Relaxed structures: Fm-3m Na2O(111) on C2/c BiVO4(110)

5 cells of Na2O(111) on 2 of BiVO4(110), with [1-21] along [1-10]; the film is strained by +3.0% and −2.8% in the plane and +0.1% along its normal. The learned potential PET-MAD placed the film on the substrate, for up to three pairs of terminations. DFT then relaxed up to 6 Å on each side of the interface, with the rest of the substrate held and the rest of the film rigid, and the same atoms of each slab alone.

The interface (16 Bi, 60 Na, 94 O and 16 V atoms), relaxed in r2SCAN+rVV10:
186
Lattice="-2.5544 6.323 0 -7.6664 -6.323 0 0 0 50.4" pbc="T T F"
O -4.667 -2.325 6.814
O -2.111 3.998 6.814
Bi -6.342 -4.201 7.048
Bi -3.786 2.122 7.048
O -8.31 -0.037 7.227
O -3.2 -0.037 7.227
O -5.653 1.022 7.69
O -0.542 1.022 7.69
V -8.828 -1.511 7.89
V -3.718 -1.511 7.89
O -7.395 -2.547 8.185
O -4.839 3.776 8.185
O -5.26 -4.105 8.899
O -2.704 2.218 8.899
V -6.404 1.169 9.19
V -1.294 1.169 9.19
O -9.644 -1.286 9.428
O -4.534 -1.286 9.428
O -7.072 -0.229 9.957
O -1.962 -0.229 9.957
O -7.771 -4.564 10.224
O -5.215 1.76 10.224
Bi -6.339 -2.432 10.285
Bi -3.783 3.891 10.285
Bi -8.916 0.146 11.535
Bi -3.806 0.146 11.535
O -5.08 -4.097 11.65
O -2.524 2.226 11.65
O -8.228 -2.155 11.878
O -3.117 -2.155 11.878
O -5.672 -1.178 12.31
O -3.116 5.145 12.31
V -6.385 2.811 12.667
V -1.274 2.811 12.667
O -7.664 -4.643 12.958
O -5.108 1.68 12.958
O -7.663 0.281 13.554
O -2.552 0.281 13.554
V -6.386 -0.85 13.845
V -1.275 -0.85 13.845
O -4.543 -3.183 14.202
O -1.988 3.14 14.202
O -7.099 -2.207 14.634
O -4.543 4.116 14.634
O -5.109 -0.305 14.877
O -2.553 6.018 14.877
Bi -6.386 -4.543 15.009
Bi -3.83 1.78 15.009
Bi -8.941 -1.89 16.183
Bi -3.831 -1.89 16.183
O -7.663 0.195 16.314
O -2.553 0.195 16.314
O -8.229 -4.226 16.558
O -5.673 2.097 16.558
O -5.674 -3.249 16.99
O -3.118 3.074 16.99
V -6.386 0.74 17.347
V -1.276 0.74 17.347
O -5.109 -0.391 17.638
O -2.553 5.932 17.638
O -7.664 -1.79 18.234
O -2.554 -1.79 18.234
V -6.387 -2.921 18.525
V -3.831 3.402 18.525
O -7.099 1.069 18.882
O -1.989 1.069 18.882
O -7.07 -4.236 19.386
O -4.502 2.069 19.351
O -5.078 -2.352 19.484
O -2.56 3.99 19.522
Bi -9.026 -0.302 19.703
Bi -3.872 -0.35 19.674
Bi -6.431 2.291 20.887
Bi -1.386 2.334 20.89
O -7.936 -1.792 21.149
O -2.754 -1.79 21.166
O -5.633 -0.072 21.239
O -0.546 -0.002 21.293
O -8.063 0.988 21.893
O -3.07 1.044 21.917
O -5.482 -2.72 22
V -6.484 -1.378 21.983
V -3.906 4.993 22.075
O -2.831 3.713 22.157
O -7.946 -3.929 23.03
O -5.343 2.413 23.088
V -6.385 -4.75 23.286
V -3.823 1.619 23.356
O -6.747 -1.208 23.695
O -1.835 -1.12 23.727
Bi -4.004 -1.925 24.15
O -9.353 0.234 24.184
O -4.319 0.288 24.328
O -5.474 -3.887 24.445
Bi -8.723 -2.304 24.364
O -2.762 2.395 24.442
Na -6.532 0.756 24.713
Na -1.292 0.646 24.996
Na -3.773 4.041 25.765
O -8.073 -3.02 26.193
O -3.91 -1.876 26.224
Na -6.575 -5.021 26.332
Na -6.246 -1.745 26.483
Na -4.36 0.401 26.712
O -7.027 0.323 26.895
O -0.691 -0.177 27.026
Na -6.216 2.401 27.165
O -3.986 2.472 27.3
Na -8.862 -1.022 27.615
Na -1.801 1.881 27.555
Na -4.578 4.538 27.975
Na -7.173 0.738 29.191
Na -0.649 -0.149 29.369
Na -7.74 -2.914 29.469
Na -4.391 -1.514 29.544
Na -3.851 2.16 29.456
O -8.68 -0.802 30.099
O -5.617 -3.273 30.183
O -1.527 1.835 30.169
O -4.684 4.409 30.226
O -5.134 0.498 30.324
Na -2.438 3.907 30.925
Na -6.897 -4.998 30.97
Na -2.895 0.135 31.021
Na -6.021 2.604 30.986
Na -6.54 -1.149 31.055
Na -5.62 -3.231 32.586
Na -8.686 -0.701 32.586
Na -5.108 0.563 32.586
Na -1.531 1.828 32.586
Na -4.597 4.357 32.586
O -6.988 -4.924 33.377
O -6.476 -1.131 33.377
O -2.899 0.134 33.377
O -5.965 2.663 33.377
O -2.387 3.928 33.377
Na -7.845 -2.825 34.169
Na -4.268 -1.56 34.169
Na -0.69 -0.295 34.169
Na -7.333 0.969 34.169
Na -3.756 2.234 34.169
Na -6.983 -4.917 35.743
Na -6.471 -1.123 35.743
Na -2.894 0.142 35.743
Na -5.96 2.671 35.743
Na -2.382 3.935 35.743
O -7.839 -2.817 36.534
O -4.262 -1.552 36.534
O -0.684 -0.288 36.534
O -7.328 0.977 36.534
O -3.75 2.242 36.534
Na -5.63 -3.246 37.327
Na -8.696 -0.717 37.327
Na -5.119 0.548 37.327
Na -1.542 1.812 37.327
Na -4.607 4.341 37.327
Na -7.834 -2.809 38.901
Na -4.257 -1.545 38.901
Na -0.679 -0.28 38.901
Na -7.323 0.985 38.901
Na -3.745 2.249 38.901
O -5.619 -3.233 39.689
O -8.685 -0.704 39.689
O -5.107 0.561 39.689
O -1.53 1.825 39.689
O -4.596 4.355 39.689
Na -6.989 -4.923 40.473
Na -6.478 -1.13 40.473
Na -2.901 0.135 40.473
Na -5.966 2.664 40.473
Na -2.389 3.929 40.473
Na -5.597 -3.195 42.045
Na -8.663 -0.665 42.045
Na -5.086 0.599 42.045
Na -1.508 1.864 42.045
Na -4.574 4.393 42.045
O -6.966 -4.886 42.85
O -6.454 -1.092 42.85
O -2.877 0.172 42.85
O -5.943 2.702 42.85
O -2.365 3.966 42.85
Na -7.812 -2.77 43.677
Na -4.235 -1.505 43.677
Na -0.658 -0.241 43.677
Na -7.301 1.024 43.677
Na -3.724 2.289 43.677

The strained slab of Fm-3m Na2O(111) alone (60 Na and 30 O atoms), relaxed in r2SCAN+rVV10:
90
Lattice="-2.5544 6.323 0 -7.6664 -6.323 0 0 0 30.72" pbc="T T F"
Na -7.044 -4.977 6.635
Na -6.532 -1.183 6.634
Na -2.955 0.082 6.634
Na -6.021 2.611 6.634
Na -2.443 3.876 6.635
O -7.893 -2.858 7.451
O -4.316 -1.594 7.451
O -0.739 -0.329 7.451
O -7.382 0.936 7.451
O -3.804 2.2 7.451
Na -5.684 -3.287 8.244
Na -8.749 -0.758 8.243
Na -5.172 0.507 8.243
Na -1.595 1.771 8.243
Na -4.66 4.3 8.242
Na -7.874 -2.824 9.821
Na -4.295 -1.56 9.82
Na -0.719 -0.295 9.821
Na -7.362 0.969 9.82
Na -3.785 2.235 9.821
O -5.664 -3.251 10.618
O -8.73 -0.721 10.618
O -5.152 0.543 10.618
O -1.575 1.808 10.618
O -4.641 4.337 10.617
Na -7.032 -4.942 11.41
Na -6.52 -1.149 11.41
Na -2.943 0.116 11.409
Na -6.009 2.645 11.41
Na -2.431 3.91 11.409
Na -5.644 -3.214 12.986
Na -8.71 -0.685 12.986
Na -5.133 0.58 12.986
Na -1.555 1.844 12.986
Na -4.621 4.374 12.986
O -7.012 -4.908 13.777
O -6.501 -1.114 13.777
O -2.923 0.15 13.777
O -5.989 2.68 13.777
O -2.412 3.944 13.777
Na -7.869 -2.808 14.569
Na -4.292 -1.544 14.569
Na -0.714 -0.279 14.569
Na -7.358 0.985 14.569
Na -3.78 2.25 14.569
Na -7.007 -4.9 16.143
Na -6.496 -1.107 16.143
Na -2.918 0.158 16.143
Na -5.984 2.687 16.143
Na -2.407 3.952 16.143
O -7.864 -2.8 16.934
O -4.286 -1.536 16.934
O -0.709 -0.271 16.934
O -7.352 0.993 16.934
O -3.775 2.258 16.934
Na -5.655 -3.23 17.727
Na -8.721 -0.701 17.727
Na -5.143 0.564 17.727
Na -1.566 1.829 17.727
Na -4.632 4.358 17.727
Na -7.859 -2.793 19.301
Na -4.281 -1.528 19.301
Na -0.704 -0.263 19.301
Na -7.347 1.001 19.301
Na -3.77 2.266 19.301
O -5.643 -3.216 20.089
O -8.709 -0.687 20.089
O -5.132 0.577 20.089
O -1.554 1.842 20.089
O -4.62 4.371 20.089
Na -7.014 -4.907 20.873
Na -6.502 -1.113 20.873
Na -2.925 0.152 20.873
Na -5.991 2.681 20.873
Na -2.413 3.945 20.873
Na -5.622 -3.178 22.445
Na -8.688 -0.649 22.445
Na -5.11 0.616 22.445
Na -1.533 1.88 22.445
Na -4.598 4.41 22.445
O -6.99 -4.87 23.251
O -6.479 -1.076 23.251
O -2.901 0.189 23.251
O -5.967 2.718 23.251
O -2.39 3.982 23.251
Na -7.837 -2.753 24.077
Na -4.259 -1.489 24.077
Na -0.682 -0.224 24.077
Na -7.325 1.04 24.077
Na -3.748 2.305 24.077
